Relaxed structures from a DFT study of Ge on Ga's site at the intrinsic stacking fault on (111) in GaSb (F-43m)

They can include metastable forms and reference structures, such as a clean host or a free molecule. Learned potentials proposed many of the starting structures, and made any amorphous part.

A guest at one site (Ga95GeSb96, charge +1), relaxed in r2SCAN:
192
Lattice="13.009 -7.5107 0 0 15.0215 0 0 0 28.3559" pbc="T T T"
Sb 6.504 -3.756 2.636
Sb 10.839 -3.755 2.634
Sb -0.001 0 2.634
Sb 4.336 0 2.634
Sb 8.672 -0.001 2.637
Sb 2.167 3.755 2.634
Sb 6.505 3.756 2.634
Sb 10.84 3.755 2.636
Sb -0.001 7.511 2.636
Sb 4.335 7.511 2.637
Sb 8.671 7.51 2.636
Sb 2.167 11.264 2.634
Ga 8.673 -5.008 3.517
Ga 13.007 -5.007 3.512
Ga 6.504 -1.252 3.516
Ga 10.841 -1.252 3.517
Ga 4.337 2.504 3.512
Ga 8.672 2.503 3.517
Ga 2.168 6.259 3.516
Ga 6.503 6.259 3.517
Ga 10.84 6.259 3.515
Ga -0.001 10.015 3.517
Ga 4.336 10.015 3.517
Ga 2.168 13.768 3.512
Sb 13.004 -5.006 6.169
Sb 6.504 -1.253 6.173
Sb 10.84 -1.252 6.175
Sb 4.338 2.505 6.169
Sb 8.671 2.502 6.175
Sb 13.007 2.503 6.175
Sb 2.167 6.259 6.173
Sb 6.502 6.259 6.175
Sb 10.838 6.258 6.173
Sb 4.335 10.014 6.175
Sb 8.671 10.013 6.175
Sb 2.167 13.765 6.169
Ga 2.167 1.251 7.029
Ga 4.336 -2.502 7.053
Ga 8.672 -2.504 7.053
Ga 6.503 1.25 7.053
Ga 10.84 1.251 7.057
Ga 0.001 5.007 7.053
Ga 4.333 5.007 7.053
Ga 8.671 5.006 7.053
Ga 13.007 5.008 7.053
Ga 2.167 8.763 7.053
Ga 6.504 8.762 7.056
Ga 10.841 8.76 7.053
Sb 8.669 -2.504 9.709
Sb 13.005 -2.503 9.713
Sb 2.166 1.251 9.69
Sb 6.505 1.252 9.713
Sb 10.839 1.251 9.713
Sb 4.337 5.008 9.713
Sb 8.673 5.007 9.709
Sb 13.007 5.003 9.712
Sb 2.166 8.76 9.709
Sb 6.503 8.762 9.713
Sb 10.837 8.763 9.712
Sb 4.334 12.514 9.713
Ga 6.505 -3.756 10.599
Ga 10.837 -3.754 10.594
Ga 0.007 0.004 10.573
Ga 4.327 0.004 10.573
Ga 8.672 -0.002 10.599
Ga 2.167 3.745 10.574
Ga 6.506 3.757 10.593
Ga 10.838 3.755 10.599
Ga 0 7.511 10.599
Ga 4.334 7.511 10.599
Ga 8.671 7.508 10.599
Ga 2.167 11.262 10.593
Sb 6.498 -3.749 13.27
Sb 10.825 -3.748 13.265
Sb 4.35 -0.01 13.268
Sb 8.662 0.001 13.27
Sb 2.167 3.772 13.268
Sb 6.517 3.762 13.265
Sb 10.846 3.762 13.27
Sb 0.002 7.501 13.27
Sb 4.332 7.501 13.27
Sb 8.681 7.512 13.27
Sb 12.994 7.501 13.268
Sb 2.167 11.249 13.265
Ga 10.828 -6.233 14.187
Ga 8.661 -2.499 14.178
Ga 12.977 -2.508 14.188
Ge 2.166 1.251 14.168
Ga 6.514 1.278 14.188
Ga 10.839 1.25 14.172
Ga 4.365 5.002 14.188
Ga 8.681 5.012 14.178
Ga 2.166 8.75 14.178
Ga 6.503 8.761 14.172
Ga 0.016 12.492 14.188
Ga 4.317 12.492 14.188
Sb 10.831 -6.251 16.846
Sb 8.673 -2.503 16.842
Sb 12.999 -2.497 16.847
Sb 6.517 1.259 16.847
Sb 10.842 1.252 16.838
Sb 4.35 5.014 16.846
Sb 8.675 5.008 16.842
Sb 2.17 8.762 16.842
Sb 6.506 8.763 16.838
Sb 0.002 12.505 16.846
Sb 4.337 12.505 16.847
Sb 2.17 1.253 16.857
Ga 6.513 -3.76 17.735
Ga 10.837 -3.751 17.743
Ga 4.366 -0.015 17.72
Ga 8.683 -0.002 17.735
Ga 2.17 3.788 17.72
Ga 6.513 3.76 17.743
Ga 10.837 3.751 17.735
Ga 0.001 7.52 17.735
Ga 4.34 7.52 17.735
Ga 8.667 7.509 17.735
Ga 12.984 7.496 17.72
Ga 2.17 11.26 17.743
Sb 6.505 -3.756 20.383
Sb 10.839 -3.753 20.388
Sb 0.007 0.004 20.373
Sb 4.332 0.004 20.374
Sb 8.674 0.002 20.383
Sb 2.17 3.749 20.374
Sb 6.509 3.758 20.389
Sb 10.843 3.754 20.383
Sb 0 7.511 20.383
Sb 4.339 7.511 20.383
Sb 8.674 7.513 20.383
Sb 2.169 11.263 20.389
Ga 8.672 -5.006 21.27
Ga 2.17 -1.254 21.264
Ga 6.505 -1.251 21.259
Ga 10.841 -1.249 21.27
Ga -0.001 2.506 21.264
Ga 4.341 2.506 21.264
Ga 8.677 2.504 21.27
Ga 2.17 6.259 21.259
Ga 6.507 6.262 21.27
Ga 10.844 6.26 21.258
Ga 0.001 10.013 21.27
Ga 4.339 10.013 21.27
Sb 8.673 -5.006 23.921
Sb 2.169 -1.25 23.917
Sb 10.841 -1.251 23.921
Sb 6.502 -1.249 23.913
Sb 0.002 2.504 23.917
Sb 4.337 2.504 23.917
Sb 8.675 2.504 23.921
Sb 2.169 6.256 23.913
Sb 6.506 6.26 23.921
Sb 10.845 6.261 23.913
Sb 0.001 10.014 23.921
Sb 4.338 10.014 23.921
Ga 10.842 -6.258 24.8
Ga 4.337 -2.503 24.8
Ga 8.671 -2.501 24.799
Ga 2.17 1.253 24.801
Ga 6.506 1.253 24.8
Ga 10.842 1.252 24.804
Ga 0.001 5.008 24.8
Ga 4.338 5.008 24.8
Ga 8.677 5.009 24.799
Ga 2.17 8.76 24.799
Ga 6.506 8.763 24.804
Ga 0.002 12.519 24.8
Sb 10.841 -6.259 27.454
Sb 4.336 -2.503 27.454
Sb 8.671 -2.502 27.453
Sb 2.168 1.252 27.454
Sb 6.505 1.252 27.454
Sb 10.841 1.252 27.457
Sb 0 5.007 27.454
Sb 4.337 5.007 27.454
Sb 8.675 5.009 27.453
Sb 2.168 8.761 27.453
Sb 6.505 8.763 27.457
Sb 0 12.518 27.454
Ga 6.505 -3.755 28.337
Ga 10.84 -3.754 28.334
Ga 0.001 0 28.335
Ga 4.337 0.001 28.335
Ga 8.673 0.001 28.337
Ga 2.169 3.756 28.335
Ga 6.506 3.757 28.334
Ga 10.842 3.756 28.337
Ga 0.001 7.511 28.337
Ga 4.337 7.511 28.337
Ga 8.674 7.511 28.337
Ga 2.169 11.265 28.334

A guest at one site (Ga95GeSb96, charge +1), relaxed in r2SCAN:
192
Lattice="13.009 -7.5107 0 0 15.0215 0 0 0 28.3559" pbc="T T T"
Sb 6.508 -3.758 2.638
Sb 10.84 -3.753 2.633
Sb 0 0 2.63
Sb 4.339 -0.001 2.633
Sb 8.673 0 2.632
Sb 2.169 3.758 2.633
Sb 6.5 3.753 2.638
Sb 10.839 3.753 2.633
Sb 0 7.515 2.638
Sb 4.336 7.51 2.632
Sb 8.67 7.51 2.633
Sb 2.17 11.264 2.633
Ga 8.678 -5.01 3.52
Ga 2.17 -1.253 3.503
Ga 6.507 -1.253 3.514
Ga 10.841 -1.249 3.514
Ga 0 2.505 3.503
Ga 4.331 2.5 3.52
Ga 8.671 2.502 3.514
Ga 2.168 6.262 3.514
Ga 6.502 6.257 3.514
Ga 10.84 6.258 3.503
Ga 0 10.02 3.52
Ga 4.339 10.013 3.514
Sb 8.675 -5.009 6.183
Sb 2.178 -1.257 6.163
Sb 6.509 -1.254 6.172
Sb 10.84 -1.248 6.172
Sb 0 2.514 6.163
Sb 4.334 2.502 6.184
Sb 8.669 2.5 6.172
Sb 2.169 6.263 6.172
Sb 6.5 6.257 6.172
Sb 10.831 6.253 6.163
Sb 0 10.017 6.184
Sb 4.34 10.011 6.172
Ga 10.856 -6.268 7.032
Ga 2.153 1.243 7.032
Ga 0 12.536 7.031
Ga 4.345 -2.509 7.052
Ga 8.678 -2.503 7.059
Ga 6.504 1.247 7.059
Ga 10.838 1.255 7.059
Ga 0 5.017 7.051
Ga 4.332 5.008 7.059
Ga 8.664 5.002 7.052
Ga 2.172 8.766 7.059
Ga 6.506 8.758 7.059
Sb 10.823 -6.249 9.708
Sb 4.349 -2.512 9.706
Sb 8.677 -2.509 9.713
Sb 6.497 1.249 9.713
Sb 2.185 1.261 9.708
Sb 10.842 1.258 9.713
Sb -0.001 5.022 9.706
Sb 4.331 5.001 9.713
Sb 8.66 4.999 9.706
Sb 2.166 8.769 9.713
Sb 6.511 8.76 9.713
Sb -0.001 12.497 9.708
Ga 6.514 -3.761 10.614
Ga 10.857 -3.731 10.625
Ge 0 0 10.605
Ga 4.349 -0.027 10.625
Ga 8.673 0 10.613
Ga 2.151 3.78 10.625
Ga 6.496 3.75 10.614
Ga 10.812 3.757 10.625
Ga 0 7.521 10.614
Ga 4.337 7.51 10.613
Ga 8.66 7.484 10.625
Ga 2.197 11.268 10.625
Sb 6.505 -3.756 13.28
Sb 10.84 -3.742 13.285
Sb 0 -0.001 13.296
Sb 4.347 -0.007 13.285
Sb 8.672 -0.001 13.28
Sb 10.828 3.748 13.285
Sb 2.168 3.768 13.285
Sb 6.503 3.754 13.28
Sb -0.001 7.511 13.28
Sb 4.336 7.51 13.28
Sb 8.661 7.504 13.285
Sb 2.179 11.259 13.285
Ga 4.341 -2.508 14.185
Ga 8.664 -2.5 14.179
Ga 13.008 -2.498 14.185
Ga 10.839 1.242 14.179
Ga 2.194 1.267 14.162
Ga 6.511 1.255 14.179
Ga 4.342 5.011 14.179
Ga 8.665 5.003 14.185
Ga 2.167 8.753 14.179
Ga 6.496 8.766 14.179
Ga 10.812 8.777 14.162
Ga -0.001 12.485 14.162
Sb 10.846 -6.261 16.831
Sb 4.34 -2.505 16.846
Sb 8.674 -2.503 16.842
Sb 2.165 1.25 16.832
Sb 6.506 1.252 16.843
Sb 10.842 1.252 16.842
Sb 0.001 5.01 16.846
Sb 4.338 5.008 16.843
Sb 8.671 5.006 16.846
Sb 2.17 8.763 16.842
Sb 6.505 8.763 16.842
Sb 0.001 12.523 16.831
Ga 6.509 -3.756 17.733
Ga 10.843 -3.755 17.726
Ga 0.001 0.001 17.729
Ga 4.338 0.001 17.726
Ga 8.674 0.001 17.732
Ga 2.17 3.756 17.726
Ga 6.504 3.755 17.733
Ga 10.843 3.756 17.725
Ga 0.002 7.514 17.733
Ga 4.338 7.511 17.732
Ga 8.675 7.511 17.725
Ga 2.169 11.267 17.726
Sb 6.505 -3.755 20.381
Sb 10.841 -3.758 20.377
Sb 0.001 0 20.38
Sb 4.335 0.002 20.377
Sb 8.673 0 20.381
Sb 2.169 3.753 20.377
Sb 6.505 3.755 20.382
Sb 10.844 3.756 20.377
Sb 0.001 7.511 20.382
Sb 4.337 7.511 20.381
Sb 8.675 7.512 20.377
Sb 2.166 11.267 20.377
Ga 8.674 -5.007 21.262
Ga 2.17 -1.252 21.261
Ga 6.504 -1.251 21.26
Ga 10.842 -1.253 21.26
Ga 0.001 2.505 21.261
Ga 4.337 2.504 21.263
Ga 8.675 2.504 21.26
Ga 2.169 6.257 21.26
Ga 6.507 6.26 21.26
Ga 10.841 6.259 21.261
Ga 0.001 10.014 21.262
Ga 4.336 10.015 21.26
Sb 8.673 -5.007 23.916
Sb 2.169 -1.252 23.915
Sb 6.504 -1.251 23.915
Sb 10.841 -1.253 23.914
Sb 0.001 2.504 23.915
Sb 4.337 2.503 23.916
Sb 8.674 2.504 23.914
Sb 2.169 6.258 23.915
Sb 6.506 6.259 23.915
Sb 10.841 6.259 23.916
Sb 0.001 10.014 23.916
Sb 4.336 10.015 23.914
Ga 10.842 -6.259 24.796
Ga 4.338 -2.504 24.798
Ga 8.673 -2.503 24.796
Ga 2.169 1.252 24.796
Ga 6.506 1.252 24.796
Ga 10.842 1.251 24.796
Ga 0.001 5.008 24.798
Ga 4.338 5.008 24.796
Ga 8.673 5.007 24.798
Ga 2.169 8.762 24.796
Ga 6.505 8.763 24.796
Ga 0.001 12.518 24.796
Sb 10.841 -6.259 27.452
Sb 4.338 -2.505 27.454
Sb 8.673 -2.504 27.451
Sb 2.169 1.252 27.452
Sb 6.505 1.252 27.451
Sb 10.841 1.251 27.451
Sb 0 5.008 27.454
Sb 4.337 5.007 27.451
Sb 8.672 5.006 27.454
Sb 2.169 8.762 27.451
Sb 6.504 8.763 27.451
Sb 0 12.517 27.452
Ga 6.507 -3.757 28.335
Ga 10.841 -3.755 28.331
Ga 0.001 0 28.329
Ga 4.338 0 28.331
Ga 8.673 0 28.331
Ga 2.17 3.756 28.331
Ga 6.503 3.754 28.335
Ga 10.842 3.754 28.331
Ga 0.001 7.513 28.335
Ga 4.337 7.511 28.331
Ga 8.673 7.511 28.331
Ga 2.169 11.265 28.331

A guest at one site (Ga95GeSb96, charge +1), relaxed in r2SCAN:
192
Lattice="13.009 -7.5107 0 0 15.0215 0 0 0 28.3559" pbc="T T T"
Sb 6.503 -3.754 2.636
Sb 10.841 -3.755 2.638
Sb 0 0 2.639
Sb 4.336 0 2.637
Sb 8.672 0 2.64
Sb 2.168 3.755 2.638
Sb 6.506 3.756 2.636
Sb 10.841 3.755 2.638
Sb 0 7.509 2.636
Sb 4.336 7.511 2.64
Sb 8.672 7.511 2.638
Sb 2.168 11.266 2.637
Ga 8.672 -5.006 3.517
Ga 2.169 -1.252 3.519
Ga 6.504 -1.252 3.52
Ga 10.841 -1.252 3.52
Ga 0 2.504 3.519
Ga 4.338 2.504 3.517
Ga 8.673 2.504 3.52
Ga 2.168 6.259 3.52
Ga 6.505 6.259 3.52
Ga 10.841 6.259 3.519
Ga 0 10.013 3.517
Ga 4.336 10.015 3.52
Sb 8.671 -5.007 6.173
Sb 2.169 -1.253 6.174
Sb 6.504 -1.253 6.176
Sb 10.841 -1.252 6.176
Sb 0 2.504 6.175
Sb 4.338 2.504 6.173
Sb 8.672 2.503 6.176
Sb 2.168 6.259 6.176
Sb 6.504 6.258 6.176
Sb 10.84 6.258 6.174
Sb 0 10.012 6.173
Sb 4.337 10.014 6.176
Ga 10.84 -6.259 7.051
Ga 4.337 -2.504 7.056
Ga 8.674 -2.504 7.056
Ga 2.169 1.252 7.051
Ga 6.504 1.251 7.056
Ga 10.841 1.252 7.056
Ga 0 5.007 7.056
Ga 4.336 5.007 7.056
Ga 8.673 5.007 7.057
Ga 2.169 8.763 7.056
Ga 6.505 8.762 7.056
Ga 0 12.516 7.051
Sb 10.837 -6.258 9.707
Sb 4.337 -2.505 9.712
Sb 8.673 -2.504 9.712
Sb 6.504 1.25 9.712
Sb 2.171 1.252 9.707
Sb 10.84 1.251 9.712
Sb 0 5.006 9.713
Sb 4.335 5.006 9.712
Sb 8.672 5.006 9.713
Sb 2.169 8.761 9.712
Sb 6.504 8.761 9.712
Sb 0 12.513 9.707
Ga 6.506 -3.757 10.595
Ga 10.842 -3.757 10.596
Ga 0 -0.001 10.572
Ga 4.336 -0.001 10.595
Ga 8.673 -0.001 10.598
Ga 2.168 3.754 10.596
Ga 6.504 3.754 10.595
Ga 10.841 3.755 10.596
Ga 0 7.511 10.595
Ga 4.337 7.51 10.598
Ga 8.674 7.51 10.596
Ga 2.168 11.266 10.595
Sb 10.841 -3.754 13.272
Sb 4.338 -0.003 13.272
Sb 8.673 -0.001 13.271
Sb 2.168 3.756 13.272
Sb 6.503 3.753 13.268
Sb 10.839 3.753 13.272
Sb 0 7.511 13.268
Sb 4.336 7.509 13.271
Sb 8.671 7.508 13.272
Sb 2.171 11.263 13.272
Sb 6.506 11.264 13.267
Sb 0 15.02 13.25
Ga 2.159 1.245 14.137
Ga 10.849 8.756 14.138
Ga 0 12.525 14.138
Ga 8.67 -2.505 14.161
Ga 10.841 1.248 14.161
Ga 6.505 1.251 14.161
Ga -0.001 5.008 14.157
Ga 4.337 5.005 14.161
Ga 8.67 5.004 14.157
Ga 2.167 8.759 14.161
Ga 6.503 8.762 14.161
Ga 4.339 12.514 14.157
Sb 10.828 -6.25 16.829
Sb 4.352 -2.512 16.827
Sb 8.68 -2.51 16.831
Sb 6.498 1.25 16.831
Sb 2.184 1.26 16.829
Sb 10.845 1.26 16.831
Sb 0.002 5.024 16.827
Sb 4.332 5 16.831
Sb 8.66 4.999 16.828
Sb 2.167 8.771 16.831
Sb 6.515 8.761 16.831
Sb 0.002 12.501 16.829
Ga 6.518 -3.761 17.734
Ga 10.86 -3.731 17.744
Ge 0.002 0.001 17.729
Ga 4.351 -0.027 17.744
Ga 8.675 0.001 17.729
Ga 6.496 3.749 17.734
Ga 2.153 3.78 17.744
Ga 10.814 3.759 17.744
Ga 0.002 7.524 17.734
Ga 4.339 7.511 17.729
Ga 8.663 7.484 17.744
Ga 2.2 11.269 17.744
Sb 6.505 -3.755 20.382
Sb 10.833 -3.747 20.388
Sb 0 0 20.402
Sb 4.348 0.004 20.387
Sb 8.673 0 20.379
Sb 10.839 3.744 20.388
Sb 2.177 3.763 20.388
Sb 6.505 3.755 20.382
Sb 0.001 7.511 20.382
Sb 4.337 7.511 20.379
Sb 8.662 7.515 20.388
Sb 2.171 11.255 20.388
Ga 8.669 -5.004 21.275
Ga 2.196 -1.267 21.26
Ga 6.514 -1.255 21.272
Ga 10.841 -1.242 21.272
Ga 0.001 2.536 21.261
Ga 4.342 2.507 21.275
Ga 8.666 2.499 21.273
Ga 10.813 6.243 21.261
Ga 2.17 6.269 21.272
Ga 6.497 6.255 21.273
Ga 0.001 10.009 21.275
Ga 4.345 10.009 21.272
Sb 8.671 -5.005 23.924
Sb 6.506 -1.25 23.922
Sb 10.84 -1.251 23.922
Sb 2.162 -1.247 23.915
Sb 0 2.497 23.916
Sb 4.338 2.505 23.925
Sb 8.674 2.503 23.922
Sb 2.17 6.26 23.922
Sb 6.504 6.261 23.922
Sb 10.847 6.263 23.916
Sb 0 10.013 23.925
Sb 4.336 10.014 23.922
Ga 10.839 -6.256 24.805
Ga 4.336 -2.502 24.799
Ga 8.673 -2.502 24.808
Ga 2.171 1.254 24.806
Ga 6.506 1.252 24.808
Ga 10.841 1.252 24.808
Ga 0.001 5.007 24.799
Ga 4.337 5.009 24.808
Ga 8.674 5.009 24.799
Ga 2.17 8.763 24.808
Ga 6.504 8.763 24.808
Ga 0.001 12.516 24.805
Sb 10.841 -6.259 27.458
Sb 4.333 -2.501 27.453
Sb 8.672 -2.503 27.459
Sb 2.167 1.252 27.458
Sb 6.505 1.252 27.459
Sb 10.841 1.252 27.459
Sb 0 5.004 27.453
Sb 4.337 5.008 27.459
Sb 8.675 5.009 27.453
Sb 2.168 8.763 27.459
Sb 6.504 8.763 27.459
Sb 0 12.519 27.458
Ga 6.503 -3.753 28.338
Ga 10.841 -3.755 28.34
Ga 0 0.001 28.341
Ga 4.337 0.001 28.34
Ga 8.673 0.001 28.342
Ga 2.169 3.756 28.34
Ga 6.507 3.757 28.338
Ga 10.841 3.756 28.34
Ga 0.001 7.509 28.338
Ga 4.337 7.511 28.342
Ga 8.673 7.511 28.34
Ga 2.169 11.267 28.34

A guest at one site (Ga95GeSb96, charge +1), relaxed in r2SCAN:
192
Lattice="13.009 -7.5107 0 0 15.0215 0 0 0 28.3559" pbc="T T T"
Ga 10.837 -3.752 -0.003
Ga 6.51 3.759 -0.002
Ga 2.169 11.261 -0.002
Sb 6.504 -3.756 2.645
Sb 10.839 -3.754 2.647
Sb 0.007 0.004 2.638
Sb 4.33 0.004 2.638
Sb 8.674 0.001 2.645
Sb 2.169 3.748 2.638
Sb 6.507 3.757 2.647
Sb 10.842 3.754 2.645
Sb -0.001 7.511 2.645
Sb 4.338 7.511 2.645
Sb 8.673 7.512 2.645
Sb 2.169 11.264 2.647
Ga 8.672 -5.007 3.531
Ga 13.007 -5.005 3.528
Ga 6.504 -1.251 3.522
Ga 10.841 -1.251 3.531
Ga 4.34 2.505 3.528
Ga 8.675 2.504 3.531
Ga 2.169 6.258 3.522
Ga 6.506 6.26 3.531
Ga 10.843 6.26 3.522
Ga 0 10.014 3.531
Ga 4.338 10.014 3.531
Ga 2.169 13.767 3.528
Sb 8.673 -5.007 6.182
Sb 2.169 -1.251 6.181
Sb 6.502 -1.25 6.176
Sb 10.841 -1.251 6.182
Sb 0.001 2.503 6.18
Sb 4.336 2.503 6.181
Sb 8.674 2.504 6.182
Sb 2.169 6.256 6.176
Sb 6.505 6.259 6.182
Sb 10.844 6.261 6.176
Sb 0 10.014 6.182
Sb 4.337 10.014 6.183
Ga 10.842 -6.259 7.063
Ga 4.337 -2.503 7.063
Ga 8.671 -2.502 7.061
Ga 2.169 1.252 7.064
Ga 6.505 1.252 7.063
Ga 10.842 1.252 7.065
Ga 0.001 5.007 7.063
Ga 4.337 5.008 7.063
Ga 8.676 5.009 7.061
Ga 2.169 8.76 7.061
Ga 6.505 8.763 7.065
Ga 0.001 12.518 7.063
Sb 10.841 -6.26 9.715
Sb 4.337 -2.504 9.715
Sb 8.672 -2.503 9.713
Sb 2.168 1.252 9.716
Sb 6.505 1.251 9.715
Sb 10.841 1.251 9.717
Sb 0 5.007 9.715
Sb 4.336 5.007 9.715
Sb 8.674 5.008 9.713
Sb 2.168 8.761 9.714
Sb 6.505 8.762 9.717
Sb 0 12.518 9.715
Ga 6.505 -3.755 10.601
Ga 10.841 -3.755 10.598
Ga 0 0 10.601
Ga 4.337 0 10.601
Ga 8.673 0 10.601
Ga 2.169 3.756 10.601
Ga 6.506 3.756 10.598
Ga 10.841 3.756 10.601
Ga 0.001 7.511 10.601
Ga 4.337 7.511 10.602
Ga 8.674 7.51 10.601
Ga 2.169 11.265 10.599
Sb 6.505 -3.756 13.272
Sb 10.84 -3.756 13.269
Sb 4.337 -0.001 13.271
Sb 8.673 -0.002 13.272
Sb 2.168 3.755 13.271
Sb 6.504 3.755 13.269
Sb 10.839 3.755 13.272
Sb 0.001 7.511 13.272
Sb 4.335 7.511 13.272
Sb 8.672 7.509 13.272
Sb 2.168 11.266 13.269
Sb -0.001 15.02 13.271
Ga 8.673 -2.506 14.162
Ga 13.007 -2.505 14.158
Ga 2.167 1.251 14.157
Ga 6.504 1.251 14.159
Ga 10.84 1.251 14.159
Ga 4.336 5.006 14.159
Ga 8.67 5.005 14.163
Ga 2.167 8.764 14.162
Ga 6.503 8.761 14.159
Ga 10.839 8.762 14.158
Ga -0.001 12.516 14.159
Ga 4.335 12.516 14.159
Sb 4.339 -2.505 16.83
Sb 8.678 -2.506 16.834
Sb 2.169 1.252 16.828
Sb 6.508 1.251 16.83
Sb 10.842 1.252 16.829
Sb 0 5.01 16.83
Sb 4.338 5.01 16.83
Sb 8.669 5.005 16.835
Sb 2.169 8.767 16.835
Sb 6.505 8.763 16.829
Sb 10.839 8.762 16.83
Sb -0.001 12.516 16.83
Ga 6.508 -3.756 17.715
Ga 10.848 -3.758 17.719
Ga 0 0 17.705
Ga 4.339 0 17.705
Ga 8.676 -0.001 17.715
Ga 2.17 3.757 17.704
Ga 6.5 3.753 17.72
Ga 10.84 3.754 17.715
Ga 0.002 7.514 17.714
Ga 4.338 7.514 17.715
Ga 8.672 7.509 17.715
Ga 2.17 11.273 17.72
Sb 6.508 -3.758 20.37
Sb 10.844 -3.757 20.38
Sb 4.346 -0.006 20.362
Sb 8.677 -0.002 20.37
Sb 2.168 3.766 20.361
Sb 6.502 3.754 20.381
Sb 10.837 3.752 20.37
Sb 0 7.515 20.37
Sb 4.337 7.515 20.37
Sb 8.669 7.509 20.37
Sb 13 7.505 20.362
Sb 2.168 11.269 20.381
Ga 2.169 -1.235 21.23
Ga 0.016 2.495 21.229
Ga 4.322 2.495 21.23
Ga 6.514 -1.257 21.25
Ga 10.846 -1.251 21.255
Ga 8.672 2.499 21.256
Ga 13.006 2.507 21.256
Ga 2.169 6.269 21.25
Ga 6.5 6.26 21.255
Ga 10.833 6.254 21.25
Ga 4.34 10.018 21.256
Ga 8.675 10.01 21.255
Sb 8.68 -5.009 23.911
Sb 12.992 -4.998 23.907
Sb 6.517 -1.259 23.907
Sb 10.846 -1.257 23.911
Sb 4.354 2.514 23.907
Sb 8.666 2.501 23.911
Sb 2.168 6.274 23.907
Sb 6.5 6.254 23.911
Sb 10.828 6.251 23.907
Sb 0.002 10.021 23.911
Sb 4.335 10.021 23.911
Sb 2.168 13.75 23.907
Ga 4.365 -2.502 24.82
Ga 8.683 -2.509 24.809
Ga 6.518 1.226 24.82
Ge 2.169 1.252 24.802
Ga 10.842 1.252 24.807
Ga 0.016 5.031 24.82
Ga 4.321 5.032 24.82
Ga 8.664 5.001 24.809
Ga 12.981 5.009 24.82
Ga 10.829 8.737 24.82
Ga 2.169 8.774 24.809
Ga 6.505 8.763 24.807
Sb 8.673 -2.504 27.459
Sb 13.001 -2.496 27.465
Sb 2.168 1.252 27.478
Sb 6.515 1.255 27.466
Sb 10.841 1.252 27.458
Sb 4.345 5.015 27.466
Sb 8.673 5.007 27.46
Sb 13.007 4.996 27.466
Sb 2.168 8.762 27.46
Sb 6.505 8.763 27.458
Sb 10.83 8.766 27.466
Sb 4.339 12.507 27.466
Ga 4.364 -0.015 28.339
Ga 2.169 3.787 28.339
Ga 12.983 7.495 28.339
Ga 6.513 -3.76 28.351
Ga 8.681 -0.004 28.351
Ga 10.834 3.75 28.351
Ga 0 7.52 28.351
Ga 4.338 7.52 28.351
Ga 8.665 7.507 28.351
